Relaxed surfaces of Cu3HfTe4 (P-43m)

Miller indices refer to the conventional cell with roughly a = 6.0 Å. A slab's termination, or an adsorbate's site, needn't be the most stable one. Unless it was free, the lattice is the bulk crystal's, which may come from another functional.

A (100) slab with O added as an adsorbate (12 Cu, 4 Hf, 1 O and 16 Te atoms), relaxed in r2SCAN with the first 21 atoms held:
33
Lattice="5.9729 0 0 0 11.9459 0 0 0 26.9459" pbc="T T F"
Cu 2.986 8.959 6.638
Te 4.61 1.371 7.691
Te 1.363 4.602 7.691
Te 4.587 7.349 7.651
Te 1.386 10.569 7.651
Hf 2.986 2.986 9.148
Cu 0 2.986 9.204
Cu 2.931 5.983 9.229
Cu 0 8.959 9.241
Cu 3.042 11.936 9.229
Hf 2.986 8.959 9.28
Te 1.442 1.409 10.773
Te 4.531 4.564 10.773
Te 1.402 7.398 10.846
Te 4.571 10.521 10.846
Cu 2.986 2.986 12.176
Cu 2.986 8.959 12.27
Te 4.571 1.425 13.6
Te 1.402 4.548 13.6
Te 4.531 7.382 13.673
Te 1.442 10.537 13.673
Cu 2.903 5.985 15.147
Cu 0.037 8.92 15.134
Cu 3.052 0.015 15.172
Cu 0.025 2.985 15.205
Hf 3.026 3.028 15.155
Hf 3.061 9.017 15.469
Te 4.901 10.774 16.523
Te 1.163 7.166 16.638
Te 1.467 1.423 16.811
Te 4.601 4.671 16.76
O 2.573 8.475 17.26
Cu 3.032 3.064 17.814

A (100) slab with O added as an adsorbate (12 Cu, 4 Hf, 1 O and 16 Te atoms), relaxed in r2SCAN with the first 21 atoms held:
33
Lattice="5.9729 0 0 0 11.9459 0 0 0 26.9459" pbc="T T F"
Cu 2.986 8.959 6.638
Te 4.61 1.371 7.691
Te 1.363 4.602 7.691
Te 4.587 7.349 7.651
Te 1.386 10.569 7.651
Hf 2.986 2.986 9.148
Cu 0 2.986 9.204
Cu 2.931 5.983 9.229
Cu 0 8.959 9.241
Cu 3.042 11.936 9.229
Hf 2.986 8.959 9.28
Te 1.442 1.409 10.773
Te 4.531 4.564 10.773
Te 1.402 7.398 10.846
Te 4.571 10.521 10.846
Cu 2.986 2.986 12.176
Cu 2.986 8.959 12.27
Te 4.571 1.425 13.6
Te 1.402 4.548 13.6
Te 4.531 7.382 13.673
Te 1.442 10.537 13.673
Cu 0 2.986 15.201
Hf 2.986 2.986 15.157
Cu 2.88 5.982 15.2
Cu 0 8.959 15.195
Cu 3.093 11.937 15.2
Hf 2.986 8.959 15.401
Te 1.188 7.23 16.699
Te 4.785 10.689 16.699
Te 1.405 1.353 16.777
Te 4.568 4.62 16.777
O 2.986 8.959 17.278
Cu 2.986 2.986 17.805

A (100) slab (12 Cu, 4 Hf and 16 Te atoms), relaxed in r2SCAN with the first 21 atoms held:
32
Lattice="5.9729 0 0 0 11.9459 0 0 0 26.9459" pbc="T T F"
Cu 2.986 8.959 6.638
Te 4.61 1.371 7.691
Te 1.363 4.602 7.691
Te 4.587 7.349 7.651
Te 1.386 10.569 7.651
Hf 2.986 2.986 9.148
Cu 0 2.986 9.204
Cu 2.931 5.983 9.229
Cu 0 8.959 9.241
Cu 3.042 11.936 9.229
Hf 2.986 8.959 9.28
Te 1.442 1.409 10.773
Te 4.531 4.564 10.773
Te 1.402 7.398 10.846
Te 4.571 10.521 10.846
Cu 2.986 2.986 12.176
Cu 2.986 8.959 12.27
Te 4.571 1.425 13.6
Te 1.402 4.548 13.6
Te 4.531 7.382 13.673
Te 1.442 10.537 13.673
Cu 3.043 0.007 15.217
Cu 0 2.985 15.203
Hf 2.99 2.99 15.165
Cu 2.93 5.965 15.215
Cu 0 8.96 15.244
Hf 2.99 8.962 15.296
Te 1.389 1.38 16.793
Te 4.588 4.6 16.793
Te 1.367 7.347 16.755
Te 4.615 10.579 16.752
Cu 2.982 2.996 17.807

A (100) slab with CO added as an adsorbate (1 C, 12 Cu, 4 Hf, 1 O and 16 Te atoms), relaxed in r2SCAN with the first 21 atoms held:
34
Lattice="5.9729 0 0 0 11.9459 0 0 0 26.9459" pbc="T T F"
Cu 2.986 8.959 6.638
Te 4.61 1.371 7.691
Te 1.363 4.602 7.691
Te 4.587 7.349 7.651
Te 1.386 10.569 7.651
Hf 2.986 2.986 9.148
Cu 0 2.986 9.204
Cu 2.931 5.983 9.229
Cu 0 8.959 9.241
Cu 3.042 11.936 9.229
Hf 2.986 8.959 9.28
Te 1.442 1.409 10.773
Te 4.531 4.564 10.773
Te 1.402 7.398 10.846
Te 4.571 10.521 10.846
Cu 2.986 2.986 12.176
Cu 2.986 8.959 12.27
Te 4.571 1.425 13.6
Te 1.402 4.548 13.6
Te 4.531 7.382 13.673
Te 1.442 10.537 13.673
Cu 3.049 0.009 15.207
Cu 0.001 2.985 15.186
Hf 2.986 2.987 15.178
Cu 2.926 5.962 15.207
Cu 0.001 8.959 15.24
Hf 2.987 8.959 15.296
Te 1.363 7.341 16.749
Te 4.611 10.576 16.749
Te 1.423 1.411 16.787
Te 4.556 4.559 16.785
Cu 3.014 2.961 18.028
C 3.083 2.897 19.842
O 3.144 2.841 20.973
